Relaxed structures from a DFT study of randomly placed Al vacancies in AuAl (P21/m); 6.0 per 100 lattice sites, or 12% of the Al sites

They can include metastable forms, forms that only their symmetry keeps from distorting, and reference structures, such as a clean host or a free molecule. Many lattices were held, and may come from another functional. Learned potentials proposed many of the starting structures, and made any amorphous part.

A periodic cell (88 Al and 100 Au atoms), relaxed in PBEsol with the lattice free:
188
Lattice="-6.6164 -3.4743 11.8674 -6.3364 13.8832 -0.1105 -12.5112 -6.9299 -6.1846" pbc="T T T"
Au -14.48 -2.649 -6.076
Al -12.066 -6.054 -5.08
Al -12.013 -2.59 -5.128
Al -15.329 2.679 -4.461
Al -15.281 -0.837 -4.263
Al -15.275 6.089 -4.316
Al -8.928 -4.242 -4.238
Au -17.731 2.584 -3.345
Au -17.718 6.032 -3.344
Au -11.399 6.325 -3.299
Au -13.799 7.875 -3.254
Au -11.4 -4.289 -3.201
Au -13.862 -2.685 -3.19
Au -11.557 -0.859 -3.233
Au -13.822 0.982 -3.18
Au -11.414 2.698 -3.217
Au -13.766 4.335 -3.204
Au -13.747 -6.113 -3.138
Au -7.472 -2.508 -2.969
Al -9.882 4.587 -2.255
Al -16.393 -2.684 -2.222
Al -9.882 -2.473 -2.193
Al -9.951 0.811 -2.21
Al -16.183 4.303 -2.23
Al -16.24 7.808 -2.218
Al -16.222 0.909 -2.133
Al -19.438 2.672 -1.371
Al -19.53 5.985 -1.438
Al -13.161 -4.358 -1.269
Al -13.226 -0.847 -1.294
Al -13.054 6.196 -1.327
Al -6.759 2.494 -1.184
Al -13.151 2.652 -1.234
Al -13.081 9.412 -1.245
Al -6.743 6.013 -1.142
Al -6.72 -0.755 -0.988
Au -17.004 -4.46 -0.415
Au -21.084 4.319 -0.381
Au -17.13 5.968 -0.376
Au -10.683 6.319 -0.431
Au -10.694 9.367 -0.406
Au -14.679 -6.099 -0.256
Au -10.745 -4.329 -0.26
Au -10.753 -0.878 -0.267
Au -17.044 2.72 -0.285
Au -10.73 2.69 -0.313
Au -8.315 7.85 -0.265
Au -14.73 -2.612 -0.177
Au -17.007 -0.818 -0.247
Au -14.739 7.738 -0.166
Au -8.294 -2.627 -0.115
Au -4.316 -0.789 -0.103
Au -8.444 0.898 -0.102
Au -4.398 2.371 -0.119
Au -8.316 4.283 -0.132
Au -14.624 4.453 -0.143
Au -4.348 6.069 -0.119
Au -8.331 11.252 -0.086
Au -14.679 0.891 -0.047
Au -1.992 0.838 0.145
Al -18.488 -2.675 0.728
Al -12.29 -2.609 0.843
Al -12.146 4.554 0.823
Al -12.278 -6.171 0.866
Al -5.741 -2.66 0.948
Al -12.205 0.909 0.884
Al -18.551 0.969 0.896
Al -18.778 4.374 0.884
Al -5.955 7.895 0.862
Al -5.91 11.197 0.888
Al -5.853 4.214 0.99
Al -9.17 6.183 1.649
Al -15.325 -7.931 1.681
Al -15.469 -4.377 1.717
Al -9.089 -4.389 1.749
Al -15.618 6.073 1.729
Al -9.233 9.533 1.726
Al -9.091 -0.912 1.751
Al -15.426 2.707 1.766
Al -9.166 2.69 1.767
Al -15.431 -0.997 1.877
Al -2.902 2.42 2.017
Al -2.92 -0.911 2.153
Au -11.656 9.305 2.486
Au -5.367 -0.602 2.557
Au -17.806 -7.82 2.712
Au -11.511 -4.414 2.73
Au -17.845 -4.318 2.666
Au -20.19 -2.645 2.715
Au -17.84 -0.957 2.672
Au -11.553 6.237 2.702
Au -13.861 -2.729 2.838
Au -11.539 -0.913 2.766
Au -13.918 0.878 2.849
Au -7.695 0.923 2.815
Au -5.293 2.386 2.763
Au -17.818 2.732 2.773
Au -11.585 2.688 2.767
Au -13.899 4.467 2.842
Au -5.237 6.114 2.818
Au -13.988 7.718 2.762
Au -7.613 11.203 2.823
Au -13.908 -6.113 2.876
Au -7.539 -2.67 2.866
Au -20.126 1.199 2.91
Au -7.635 4.442 2.912
Au -17.924 6.104 2.896
Au -7.607 7.84 2.886
Au -20.146 4.314 3.035
Al -22.543 1.119 3.583
Al -22.571 4.274 3.629
Al -16.303 -6 3.86
Al -10.003 -2.718 3.924
Al -16.423 0.929 3.874
Al -10.074 0.859 3.881
Al -10.086 4.496 3.888
Al -16.344 7.852 3.939
Al -10.038 7.945 3.935
Al -16.342 4.374 3.992
Al -19.528 -4.375 4.633
Al -19.562 -0.785 4.574
Al -13.078 9.494 4.635
Al -13.305 -0.966 4.7
Al -6.786 -0.871 4.658
Al -13.287 2.65 4.748
Al -13.177 -4.415 4.758
Al -6.904 2.538 4.763
Al -13.193 6.189 4.781
Al -6.888 6.16 4.85
Au -23.51 2.592 5.536
Au -17.141 -7.837 5.597
Au -17.124 -0.919 5.576
Au -4.414 -0.825 5.637
Au -17.157 -4.256 5.679
Au -21.102 -2.592 5.672
Au -10.826 -0.973 5.744
Au -21.014 1.033 5.674
Au -10.809 2.617 5.715
Au -21.117 4.33 5.73
Au -14.828 -2.701 5.775
Au -17.051 6.145 5.83
Au -14.816 -5.941 5.948
Au -8.324 -2.649 5.879
Au -14.731 0.826 5.856
Au -8.421 0.762 5.886
Au -16.883 2.645 5.945
Au -8.413 4.341 5.892
Au -14.667 4.42 5.947
Au -10.754 6.128 5.854
Au -14.73 7.94 5.945
Au -10.747 9.55 5.852
Au -10.77 -4.33 5.974
Au -8.41 7.902 5.965
Al -18.736 4.331 6.429
Al -18.6 0.979 6.708
Al -18.68 -2.553 6.761
Al -12.337 0.815 6.833
Al -12.428 -6.136 6.916
Al -12.477 -2.659 6.883
Al -5.884 -2.508 6.888
Al -12.356 7.915 6.914
Al -5.95 0.747 6.958
Al -12.305 4.359 6.983
Al -15.561 -0.916 7.652
Al -9.206 2.535 7.732
Al -9.197 -0.979 7.755
Al -8.94 6.245 7.846
Al -15.473 6.013 7.88
Au -17.974 5.878 8.612
Au -11.658 -0.946 8.741
Au -11.49 6.211 8.691
Au -11.787 -4.341 8.795
Au -7.746 -2.785 8.753
Au -14.158 -2.709 8.835
Au -14.071 0.911 8.775
Au -11.635 2.491 8.75
Au -14.136 4.042 8.77
Au -14.199 8.041 8.779
Au -11.715 9.617 8.755
Au -7.713 0.809 8.896
Al -10.058 -2.767 9.79
Al -10.144 4.297 9.778
Al -16.628 7.798 9.762
Al -10.161 0.741 9.968
Al -13.479 6.077 10.36
Al -7.106 -0.979 10.747
Al -13.423 9.585 10.719
Au -10.983 6.077 11.526

A periodic cell (88 Al and 100 Au atoms), relaxed in PBEsol with the lattice free:
188
Lattice="-6.1098 -3.4893 -12.0593 6.3246 -13.9077 0.1254 -12.786 -6.9618 5.6921" pbc="T T T"
Au -1.774 -12.929 -11.765
Al -5.669 -9.482 -11.126
Al -5.834 -6.23 -11.044
Al -8.883 -7.802 -10.186
Al -2.562 -18.326 -10.121
Al -2.552 -14.738 -9.98
Au -11.352 -7.851 -9.22
Au -5.005 -18.173 -9.09
Au -4.978 -11.263 -9.111
Au -4.924 -7.931 -9.133
Au -4.988 -4.362 -9.08
Au -7.357 -16.444 -8.986
Au -4.996 -14.794 -8.991
Au -7.327 -9.544 -9.04
Au -7.354 -6.076 -8.962
Au -7.389 -13.188 -8.88
Au -1.065 -12.907 -8.912
Au -1.049 -16.582 -8.834
Al -9.771 -16.506 -8.125
Al -9.745 -9.585 -8.139
Al -9.879 -6.083 -8.077
Al -9.84 -13.076 -7.953
Al -3.449 -6.18 -7.981
Al -3.459 -12.997 -7.903
Al -3.337 -9.682 -7.891
Al -3.475 -16.44 -7.788
Al -12.93 -11.206 -7.206
Al -6.685 -18.25 -7.059
Al -13.074 -15.007 -7.081
Al -6.556 -11.378 -7.128
Al -12.979 -7.912 -7.077
Al -0.324 -14.672 -7.041
Al -0.382 -11.223 -6.992
Al -6.44 -7.697 -7.015
Al -6.576 -4.437 -6.983
Au -17.033 -11.395 -6.376
Au -10.68 -21.792 -6.304
Au -14.686 -9.629 -6.291
Au -10.606 -7.949 -6.328
Au -10.644 -18.085 -6.246
Au -10.654 -14.928 -6.212
Au -14.491 -13.009 -6.211
Au -10.567 -11.147 -6.243
Au -8.256 -20.02 -6.101
Au -4.298 -18.309 -6.117
Au -8.151 -16.376 -6.11
Au -8.108 -13.192 -6.06
Au -8.07 -9.544 -6.127
Au -8.255 -6.128 -6.114
Au -4.181 -4.512 -6.091
Au -14.655 -16.745 -6.041
Au -1.792 -6.126 -5.975
Au -1.73 -16.484 -5.864
Au 2.146 -14.741 -5.871
Au -4.135 -11.37 -5.936
Au -4.125 -7.679 -5.938
Au -3.965 -14.745 -5.822
Au -1.807 -12.975 -5.788
Au -1.933 -9.573 -5.692
Al -12.231 -23.51 -5.172
Al -12.107 -19.941 -5.181
Al -12.028 -13.009 -5.199
Al -5.759 -16.413 -5.129
Al -5.751 -13.15 -5.075
Al -5.626 -9.512 -5.034
Al 0.691 -16.577 -4.868
Al 0.568 -13.017 -4.863
Al 0.522 -9.544 -4.882
Al -15.204 -14.866 -4.354
Al -15.362 -11.3 -4.372
Al -8.982 -21.787 -4.303
Al -8.99 -18.249 -4.308
Al -8.975 -11.281 -4.292
Al -9.051 -7.82 -4.325
Al -2.664 -18.273 -4.154
Al -9.021 -14.83 -4.215
Al -2.527 -4.435 -4.112
Au -11.495 -7.861 -3.556
Au -13.768 -16.729 -3.354
Au -13.761 -9.598 -3.369
Au -11.414 -21.774 -3.305
Au -7.421 -20.014 -3.282
Au -11.4 -18.31 -3.29
Au -5.11 -18.303 -3.262
Au -11.475 -14.823 -3.339
Au -13.769 -13.009 -3.252
Au -11.417 -11.22 -3.333
Au -5.061 -4.608 -3.282
Au -5.174 -11.314 -3.18
Au -7.497 -9.504 -3.182
Au -5.14 -7.684 -3.236
Au -7.504 -6.114 -3.228
Au -7.474 -16.585 -3.098
Au -5.17 -14.792 -3.128
Au -7.532 -13.041 -3.124
Au -1.14 -16.542 -3.004
Au 1.186 -14.799 -3.023
Au -1.118 -12.973 -2.968
Au 1.334 -11.243 -3.014
Au 1.283 -7.789 -3.013
Au -1.115 -9.49 -2.936
Au -1.046 -6.111 -2.883
Au -1.23 -2.584 -2.939
Al -3.553 -9.49 -2.424
Al -3.52 -13.032 -2.347
Al -9.96 -16.542 -2.151
Al -3.583 -16.503 -2.167
Al -10.006 -13.023 -2.179
Al -16.209 -9.573 -2.174
Al -9.963 -9.436 -2.156
Al -9.997 -6.218 -2.172
Al -3.666 -2.701 -2.167
Al -9.83 -20.05 -2.135
Al -3.452 -6.219 -2.069
Al 2.769 -13.121 -1.975
Al 2.834 -9.481 -1.829
Al -13.223 -14.966 -1.426
Al -13.007 -7.846 -1.448
Al -6.785 -18.413 -1.257
Al -13.146 -11.201 -1.342
Al -6.861 -11.209 -1.261
Al -6.787 -7.812 -1.268
Al -6.781 -4.464 -1.308
Al -6.824 -14.756 -1.214
Al -0.426 -11.261 -1.151
Al -0.536 -14.782 -1.139
Al -0.421 -7.805 -1.038
Al -0.579 -0.951 -1.022
Au -10.663 -18.28 -0.274
Au -10.716 -14.772 -0.309
Au -10.693 -11.261 -0.291
Au -4.383 -11.225 -0.345
Au -4.356 -18.303 -0.205
Au -4.346 -14.732 -0.246
Au -10.657 -7.851 -0.16
Au -4.364 -7.901 -0.196
Au -4.399 -4.394 -0.2
Au -8.304 -16.557 -0.146
Au -2.025 -16.584 -0.058
Au 1.894 -14.789 -0.078
Au -8.352 -12.987 -0.131
Au -2.054 -12.971 -0.101
Au -2.048 -9.573 -0.12
Au -8.347 -9.484 -0.052
Au -14.637 -9.431 -0.142
Au -8.347 -6.151 -0.074
Au -2.052 -2.798 -0.102
Au -8.279 -20.137 -0.036
Au 1.955 -11.253 -0.03
Au -1.954 -5.993 0.006
Au 1.925 -7.928 0.14
Au 4.249 -13.016 0.169
Al -5.868 -16.524 0.849
Al -12.261 -13.006 0.794
Al -5.878 -12.938 0.871
Al -12.259 -9.581 0.864
Al -5.931 -6.146 0.922
Al -5.893 -20.038 0.976
Al 0.359 -12.981 1.049
Al -5.959 -9.588 0.954
Al 0.369 -16.542 1.061
Al 0.301 -9.621 1.161
Al -9.004 -18.284 1.741
Al -9.099 -14.749 1.707
Al -2.69 -14.747 1.809
Al -2.819 -11.26 1.798
Al -9.096 -11.221 1.773
Al -2.657 -7.902 1.839
Al -2.745 -18.272 1.876
Au -11.659 -7.897 2.73
Au -5.215 -18.216 2.829
Au -7.537 -16.45 2.84
Au -5.189 -14.741 2.751
Au -11.532 -11.293 2.812
Au -5.174 -7.846 2.819
Au -7.61 -20.076 2.9
Au -7.588 -13.014 2.861
Au -5.245 -11.295 2.883
Au -7.6 -6.142 2.894
Au -7.552 -9.522 2.983
Au -1.243 -16.524 3.094
Al -10.055 -6.215 3.672
Al -9.976 -9.473 3.763
Al -10.031 -13.072 3.95
Al -3.737 -16.449 4.001
Al -7.013 -18.196 4.751
Al -6.879 -14.703 4.799
Au -10.733 -11.208 5.684

A periodic cell (88 Al and 100 Au atoms), relaxed in PBEsol with the lattice free:
188
Lattice="12.5366 3.4603 6.234 -0.1378 -13.8385 6.0145 6.5667 -6.8865 -11.85" pbc="T T T"
Au 7.724 -11.292 -8.868
Au 7.733 -7.629 -8.864
Au 5.29 -5.958 -8.797
Au 11.643 -5.889 -8.503
Al 9.209 -9.483 -7.799
Al 9.178 -5.934 -7.57
Al 9.187 -12.905 -7.548
Al 5.946 -11.2 -6.879
Al 6.015 -7.869 -6.889
Al 6.026 -4.181 -6.799
Al 12.358 -7.721 -6.719
Au 8.386 -7.909 -5.904
Au 4.489 -6.081 -5.852
Au 8.476 -14.732 -5.827
Au 8.343 -11.033 -5.844
Au 8.379 -4.13 -5.814
Au 10.847 -9.544 -5.702
Au 14.795 -7.799 -5.674
Au 10.888 -5.847 -5.675
Au 14.887 -4.241 -5.715
Au 10.885 -12.881 -5.634
Au 17.209 -6 -5.522
Al 6.676 -16.341 -4.98
Al 6.857 -12.984 -4.945
Al 6.949 -6.014 -4.851
Al 6.828 -19.82 -4.824
Al 13.267 -5.921 -4.742
Al 13.29 -12.958 -4.615
Al 13.291 -9.536 -4.408
Al 3.717 -7.95 -4.078
Al 10.009 -7.724 -3.964
Al 3.7 -4.266 -4.014
Al 9.964 -18.21 -3.92
Al 10.106 -14.802 -3.842
Al 10.004 -11.209 -3.817
Al 10.012 -4.238 -3.783
Al 16.404 -7.738 -3.592
Al 16.345 -4.37 -3.57
Au 5.27 -9.689 -3.121
Au 7.547 -7.798 -3.057
Au 7.573 -14.718 -2.98
Au 7.582 -11.268 -3.013
Au 7.534 -4.209 -2.98
Au 5.177 -2.492 -2.978
Au 7.522 -18.155 -2.899
Au 5.196 -12.892 -2.919
Au 5.177 -6.075 -2.923
Au 5.204 -16.435 -2.813
Au 13.973 -7.6 -2.765
Au 13.912 -14.577 -2.664
Au 11.5 -12.988 -2.675
Au 14.074 -11.478 -2.66
Au 11.515 -6.051 -2.723
Au 13.925 -4.422 -2.709
Au 11.523 -16.584 -2.564
Au 11.453 -9.424 -2.65
Au 17.996 -6.038 -2.611
Au 11.558 -2.515 -2.601
Au 17.617 -12.532 -2.498
Au 17.841 -9.568 -2.502
Al 2.988 -9.664 -1.961
Al 2.706 -6.059 -1.992
Al 2.635 -2.413 -1.974
Al 9.072 -16.459 -1.768
Al 8.978 -9.479 -1.765
Al 9.013 -6.043 -1.783
Al 9.033 -12.981 -1.703
Al 15.415 -9.547 -1.715
Al 9.042 -2.57 -1.674
Al 15.43 -16.374 -1.646
Al 15.367 -2.579 -1.616
Al 5.889 -7.915 -1.112
Al 18.441 -14.576 -0.952
Al 5.928 -11.151 -1.008
Al 5.831 -4.279 -1.046
Al 5.925 -0.874 -1.028
Al 5.936 -14.718 -0.932
Al 12.271 -11.197 -0.855
Al 12.145 -14.718 -0.765
Al 12.322 -7.764 -0.813
Al 12.183 -4.369 -0.786
Al 12.262 -0.73 -0.672
Au 1.959 -7.901 -0.078
Au 2.006 -4.364 -0.073
Au 4.332 -6.132 0.039
Au 1.984 -0.794 -0.047
Au 8.294 -14.799 0.095
Au 4.407 -12.908 0.101
Au 8.317 -7.761 0.143
Au 16.813 -6.047 0.136
Au 8.247 -4.376 0.131
Au 4.29 -2.542 0.09
Au 4.283 -16.307 0.217
Au 14.563 -14.726 0.213
Au 16.887 -12.865 0.196
Au 8.33 -11.182 0.159
Au 14.625 -11.19 0.193
Au 4.344 -9.488 0.242
Au 14.67 -7.835 0.229
Au 14.585 -4.331 0.181
Au 8.23 -0.797 0.159
Au 14.624 -0.833 0.238
Au 10.707 -16.548 0.281
Au 10.666 -12.867 0.337
Au 10.695 -9.464 0.285
Au 10.666 -6.14 0.326
Au 10.659 -2.578 0.32
Au 17.025 -16.378 0.422
Au 17.015 -9.581 0.359
Al 0.555 -2.574 1.071
Al 6.831 -12.977 1.192
Al 6.729 -9.456 1.21
Al 6.652 -6.131 1.202
Al 6.697 -2.569 1.168
Al 13.109 -12.911 1.341
Al 13.131 -6.128 1.344
Al 13.04 -16.516 1.355
Al 13.131 -9.464 1.442
Al 13.121 -2.611 1.355
Al 3.432 -14.531 2.023
Al 3.425 -7.696 2.042
Al 3.61 -4.359 1.965
Al 3.63 -0.703 2.018
Al 9.927 -14.734 2.082
Al 3.565 -11.361 2.075
Al 9.885 -4.361 2.147
Al 9.917 -0.824 2.15
Al 16.188 -14.589 2.187
Al 16.234 -11.232 2.235
Al 9.889 -11.102 2.276
Al 9.843 -7.925 2.325
Au 7.466 -14.845 2.946
Au 1.16 -11.606 2.854
Au 7.428 -4.339 3.031
Au 5.157 -13.035 3.113
Au 7.469 -11.089 3.097
Au 4.98 -9.454 3.148
Au 7.466 -0.825 3.127
Au 13.767 -0.772 3.117
Au 11.448 0.948 3.113
Au 7.444 -7.839 3.158
Au 1.054 -7.706 3.169
Au 5.056 -6.065 3.241
Au 5.079 -2.558 3.171
Au 13.741 -14.658 3.252
Au 11.364 -12.946 3.341
Au 13.763 -11.263 3.315
Au 11.351 -6.083 3.337
Au 13.802 -4.442 3.254
Au 11.412 -2.616 3.294
Au 11.477 -9.529 3.437
Au 13.702 -7.692 3.363
Al 2.449 -9.635 4.025
Al 8.824 -13.005 4.16
Al 15.346 -9.385 4.249
Al 8.954 -2.648 4.305
Al 9.06 0.863 4.305
Al 15.286 -12.939 4.448
Al 8.915 -6.049 4.357
Al 5.732 -11.266 4.968
Al 5.785 -7.835 5.123
Al 5.952 -4.293 5.106
Al 12.122 -0.826 5.12
Al 12.182 2.636 5.053
Al 12.067 -4.369 5.221
Al 12.061 -7.825 5.416
Al 12.124 -11.22 5.469
Au 1.748 -11.224 5.906
Au 4.134 -12.975 5.971
Au 8.07 -11.249 6.018
Au 4.19 -9.587 6.073
Au 8.164 -7.847 6.14
Au 10.422 -12.942 6.217
Au 14.5 -11.019 6.169
Au 10.377 -9.532 6.154
Au 14.485 -7.766 6.258
Au 8.309 -4.278 6.322
Au 10.605 -2.572 6.349
Au 10.529 -6.016 6.417
Al 6.479 -12.886 7.267
Al 6.624 -9.573 7.322
Al 12.981 -2.676 7.335
Al 12.924 -6.084 7.608
Al 9.658 -11.212 8.061
Al 9.775 -7.619 8.29
Au 13.561 -11.142 8.935
Au 11.258 -9.535 9.109
Au 7.31 -11.296 9.279
